Relaxed surfaces of FePd (P2/m)

Miller indices refer to the conventional cell with roughly a = 4.7 Å, b = 5.4 Å, c = 6.5 Å, beta = 91.3°. A slab's termination, or an adsorbate's site, needn't be the most stable one. Unless it was free, the lattice is the bulk crystal's, which may come from another functional.

A (001) slab (12 Fe and 12 Pd atoms, net moment 39.5 μB), relaxed in RPBE:
24
Lattice="4.7465 0 0 0 5.4783 0 0 0 25.2142" pbc="T T F"
Pd 3.168 2.739 7.144
Pd 0.793 1.355 7.162
Pd 0.793 4.124 7.162
Fe 3.186 0 7.357
Fe 0.029 0 9.323
Fe 2.367 1.334 9.286
Fe 4.723 2.739 9.267
Fe 2.367 4.144 9.286
Pd 1.503 2.739 11.399
Fe 1.493 0 11.483
Pd 3.878 1.344 11.453
Pd 3.878 4.134 11.453
Fe 3.165 0 13.731
Pd 0.78 1.344 13.761
Pd 3.155 2.739 13.815
Pd 0.78 4.134 13.761
Fe 4.629 0 15.891
Fe 2.291 1.334 15.929
Fe 4.682 2.739 15.948
Fe 2.291 4.144 15.929
Fe 1.472 0 17.857
Pd 3.866 1.355 18.052
Pd 1.49 2.739 18.071
Pd 3.866 4.124 18.052

A (001) slab with O added as an adsorbate (24 Fe, 1 O and 24 Pd atoms, net moment 78.9 μB), relaxed in RPBE with the first 24 atoms held:
49
Lattice="4.7465 5.4783 0 -4.7465 5.4783 0 0 0 25.2142" pbc="T T F"
Pd 0.793 1.355 5.912
Pd -1.578 2.739 5.894
Pd 0.793 4.124 5.912
Pd 0.793 6.833 5.912
Pd -1.578 8.217 5.894
Pd 0.793 9.602 5.912
Fe -1.56 5.478 6.107
Fe 3.186 5.478 6.107
Fe -0.024 2.739 8.017
Fe -2.379 4.144 8.036
Fe 2.367 4.144 8.036
Fe -2.379 6.813 8.036
Fe 2.367 6.813 8.036
Fe -0.024 8.217 8.017
Fe -4.717 5.478 8.073
Fe 0.029 5.478 8.073
Pd 1.503 2.739 10.149
Pd 1.503 8.217 10.149
Pd -0.868 1.344 10.203
Pd -0.868 4.134 10.203
Fe -3.253 5.478 10.233
Fe 1.493 5.478 10.233
Pd -0.868 6.823 10.203
Pd -0.868 9.612 10.203
Pd 0.773 1.35 12.526
Pd 0.781 4.137 12.504
Fe -1.587 5.484 12.481
Fe 3.169 5.482 12.497
Pd 0.783 6.828 12.497
Pd 0.771 9.619 12.506
Pd -1.591 2.749 12.562
Pd -1.599 8.209 12.562
Fe -0.099 5.499 14.619
Fe -0.063 2.747 14.711
Fe 2.292 4.137 14.665
Fe -2.444 4.185 14.655
Fe 4.645 5.493 14.68
Fe -2.478 6.789 14.719
Fe 2.315 6.825 14.66
Fe -0.069 8.229 14.667
Fe 1.485 5.499 16.572
Pd -0.919 4.182 16.776
Pd -0.849 6.861 16.78
Pd 1.494 8.26 16.758
Pd -0.864 9.615 16.776
Pd -0.936 1.379 16.863
Pd 1.492 2.84 16.865
Fe -3.271 5.494 16.854
O 0.876 1.14 18.086

A (001) slab with O added as an adsorbate (24 Fe, 1 O and 24 Pd atoms, net moment 79.1 μB), relaxed in RPBE with the first 24 atoms held:
49
Lattice="4.7465 5.4783 0 -4.7465 5.4783 0 0 0 25.2142" pbc="T T F"
Pd 0.793 1.355 5.912
Pd -1.578 2.739 5.894
Pd 0.793 4.124 5.912
Pd 0.793 6.833 5.912
Pd -1.578 8.217 5.894
Pd 0.793 9.602 5.912
Fe -1.56 5.478 6.107
Fe 3.186 5.478 6.107
Fe -0.024 2.739 8.017
Fe -2.379 4.144 8.036
Fe 2.367 4.144 8.036
Fe -2.379 6.813 8.036
Fe 2.367 6.813 8.036
Fe -0.024 8.217 8.017
Fe -4.717 5.478 8.073
Fe 0.029 5.478 8.073
Pd 1.503 2.739 10.149
Pd 1.503 8.217 10.149
Pd -0.868 1.344 10.203
Pd -0.868 4.134 10.203
Fe -3.253 5.478 10.233
Fe 1.493 5.478 10.233
Pd -0.868 6.823 10.203
Pd -0.868 9.612 10.203
Pd 0.771 1.347 12.508
Pd 0.781 4.131 12.494
Fe -1.591 5.472 12.483
Fe 3.169 5.477 12.495
Pd 0.783 6.817 12.499
Pd 0.776 9.61 12.518
Pd -1.599 2.749 12.58
Pd -1.59 8.206 12.562
Fe -0.094 5.452 14.635
Fe 4.634 5.482 14.645
Fe -0.058 2.784 14.693
Fe 2.308 4.13 14.653
Fe -2.49 4.206 14.728
Fe -2.456 6.775 14.661
Fe 2.283 6.827 14.673
Fe -0.023 8.168 14.688
Fe 1.459 5.463 16.58
Pd -0.853 1.324 16.777
Pd 1.488 2.719 16.779
Pd -0.902 6.824 16.761
Pd -0.905 9.588 16.761
Pd -0.84 4.112 16.877
Fe -3.288 5.496 16.872
Pd 1.488 8.131 16.867
O -2.661 4.375 18.091

A (001) slab (24 Fe and 24 Pd atoms, net moment 78.9 μB), relaxed in RPBE with the first 24 atoms held:
48
Lattice="4.7465 5.4783 0 -4.7465 5.4783 0 0 0 25.2142" pbc="T T F"
Pd 0.793 1.355 5.912
Pd -1.578 2.739 5.894
Pd 0.793 4.124 5.912
Pd 0.793 6.833 5.912
Pd -1.578 8.217 5.894
Pd 0.793 9.602 5.912
Fe -1.56 5.478 6.107
Fe 3.186 5.478 6.107
Fe -0.024 2.739 8.017
Fe -2.379 4.144 8.036
Fe 2.367 4.144 8.036
Fe -2.379 6.813 8.036
Fe 2.367 6.813 8.036
Fe -0.024 8.217 8.017
Fe -4.717 5.478 8.073
Fe 0.029 5.478 8.073
Pd 1.503 2.739 10.149
Pd 1.503 8.217 10.149
Pd -0.868 1.344 10.203
Pd -0.868 4.134 10.203
Fe -3.253 5.478 10.233
Fe 1.493 5.478 10.233
Pd -0.868 6.823 10.203
Pd -0.868 9.612 10.203
Pd 0.775 1.345 12.51
Pd 0.774 4.135 12.509
Fe -1.588 5.479 12.478
Fe 3.159 5.479 12.478
Pd 0.775 6.824 12.509
Pd 0.774 9.614 12.51
Pd -1.597 2.74 12.562
Pd -1.597 8.218 12.562
Fe -0.124 5.484 14.638
Fe 4.621 5.483 14.638
Fe -0.073 2.745 14.695
Fe -2.461 4.151 14.676
Fe 2.285 4.15 14.676
Fe -2.462 6.817 14.677
Fe 2.285 6.819 14.676
Fe -0.073 8.222 14.695
Fe -3.284 5.486 16.604
Fe 1.463 5.486 16.603
Pd -0.889 1.363 16.8
Pd 1.481 2.747 16.816
Pd -0.89 4.131 16.8
Pd -0.89 6.841 16.8
Pd 1.481 8.226 16.816
Pd -0.89 9.61 16.8
